Relaxed structures: F-43m AlSb(110) on P21/c As2Se3(010)

2 cells of AlSb(110) on 1 of As2Se3(010), with [1-10] along [100]; the film is strained by −0.9% and −1.9% in the plane and +1.1% along its normal. The learned potential PET-MAD placed the film on the substrate, for up to three pairs of terminations. DFT then relaxed up to 6 Å on each side of the interface, with the rest of the substrate held and the rest of the film rigid, and the same atoms of each slab alone.

The interface (22 Al, 20 As, 22 Sb and 30 Se atoms), relaxed in r2SCAN+rVV10:
94
Lattice="4.3063 0 0 -0.1093 12.1222 0 0 0 60.48" pbc="T T F"
Se 2.314 10.37 6.514
Se 2.379 4.961 6.67
As 3.853 12.05 7.364
As 3.94 3.297 7.506
Se 0.331 7.639 7.563
Se 2.532 1.573 8.503
As 1.745 9.346 8.597
As 1.745 6.024 8.716
Se 0.171 11.004 9.421
Se 0.216 4.325 9.598
Se 4.123 7.921 11.498
Se 4.177 1.185 11.783
As 2.615 6.195 12.346
As 2.608 2.859 12.564
Se 1.805 10.65 12.61
Se 4.013 4.589 13.571
As 0.4 8.92 13.617
As 0.517 0.134 13.836
Se 1.97 7.246 14.398
Se 2.025 1.86 14.683
Se 2.172 10.262 16.489
Se 2.227 4.877 16.774
As 3.68 11.988 17.337
As 3.797 3.203 17.555
Se 0.184 7.533 17.601
Se 2.391 1.472 18.562
As 1.589 9.264 18.608
As 1.582 5.927 18.826
Se 0.02 10.938 19.389
Se 0.074 4.201 19.674
Se 4.123 7.921 21.48
Se 4.177 1.185 21.765
As 2.615 6.195 22.328
As 2.608 2.859 22.546
Se 1.805 10.65 22.592
Se 4.013 4.589 23.553
As 0.4 8.92 23.599
As 0.517 0.134 23.817
Se 1.97 7.246 24.38
Se 2.025 1.86 24.665
Se 1.27 10.142 26.69
Se 1.2 4.68 26.774
As 2.739 3.035 27.544
As 2.802 11.695 27.453
Se 3.561 7.417 27.986
Se 1.345 1.302 28.308
As 0.715 5.687 28.895
As 0.712 8.996 29.155
Se 3.232 10.607 29.842
Se 3.452 4.096 29.975
Sb 1.491 1.543 31.576
Sb 1.028 7.444 31.622
Al 3.656 0.041 31.804
Al 3.176 5.862 31.75
Al 1.273 2.81 33.879
Sb 3.408 4.376 33.943
Al 1.185 8.922 33.881
Sb 3.352 10.458 33.858
Sb 1.255 1.349 36.106
Al 3.409 5.894 36.11
Sb 1.252 7.43 36.088
Al 3.305 11.93 36.093
Al 1.256 2.848 38.301
Sb 3.408 4.387 38.3
Al 1.201 8.909 38.301
Sb 3.353 10.448 38.3
Sb 1.282 1.356 40.505
Al 3.382 5.879 40.505
Sb 1.227 7.417 40.505
Al 3.327 11.94 40.505
Al 1.256 2.848 42.709
Sb 3.408 4.387 42.709
Al 1.201 8.909 42.709
Sb 3.353 10.448 42.709
Sb 1.282 1.356 44.912
Al 3.382 5.879 44.913
Sb 1.227 7.417 44.912
Al 3.327 11.94 44.913
Al 1.256 2.848 47.117
Sb 3.408 4.387 47.116
Al 1.201 8.909 47.117
Sb 3.353 10.448 47.116
Sb 1.277 1.386 49.345
Al 3.38 5.902 49.291
Sb 1.222 7.447 49.345
Al 3.326 11.963 49.291
Sb 3.403 4.374 51.468
Sb 3.348 10.435 51.468
Al 1.253 2.818 51.625
Al 1.198 8.879 51.625
Al 3.445 0.314 53.169
Al 3.39 6.375 53.169
Sb 1.289 1.57 53.991
Sb 1.234 7.631 53.991

The strained slab of F-43m AlSb(110) alone (22 Al and 22 Sb atoms), relaxed in r2SCAN+rVV10:
44
Lattice="4.3063 0 0 -0.1093 12.1222 0 0 0 35.84" pbc="T T F"
Sb 1.271 1.565 6.639
Sb 1.216 7.626 6.638
Al 3.424 0.315 7.471
Al 3.37 6.375 7.469
Al 1.25 2.816 9.005
Al 1.195 8.877 9.005
Sb 3.399 4.368 9.162
Sb 3.344 10.43 9.163
Sb 1.271 1.379 11.284
Al 3.372 5.896 11.34
Sb 1.216 7.44 11.283
Al 3.317 11.958 11.342
Al 1.246 2.841 13.512
Sb 3.398 4.38 13.512
Al 1.192 8.902 13.512
Sb 3.344 10.441 13.512
Sb 1.273 1.349 15.716
Al 3.372 5.872 15.716
Sb 1.218 7.41 15.716
Al 3.318 11.933 15.716
Al 1.246 2.841 17.92
Sb 3.398 4.38 17.92
Al 1.192 8.902 17.92
Sb 3.344 10.441 17.92
Sb 1.273 1.349 20.124
Al 3.372 5.872 20.124
Sb 1.218 7.41 20.124
Al 3.318 11.933 20.124
Al 1.246 2.841 22.328
Sb 3.398 4.38 22.328
Al 1.192 8.902 22.328
Sb 3.344 10.441 22.328
Al 3.371 5.895 24.502
Al 3.316 11.956 24.502
Sb 1.268 1.379 24.556
Sb 1.213 7.44 24.556
Sb 3.393 4.367 26.679
Sb 3.339 10.428 26.679
Al 1.243 2.811 26.836
Al 1.189 8.872 26.836
Al 3.436 0.307 28.38
Al 3.381 6.368 28.38
Sb 1.28 1.563 29.202
Sb 1.225 7.624 29.202
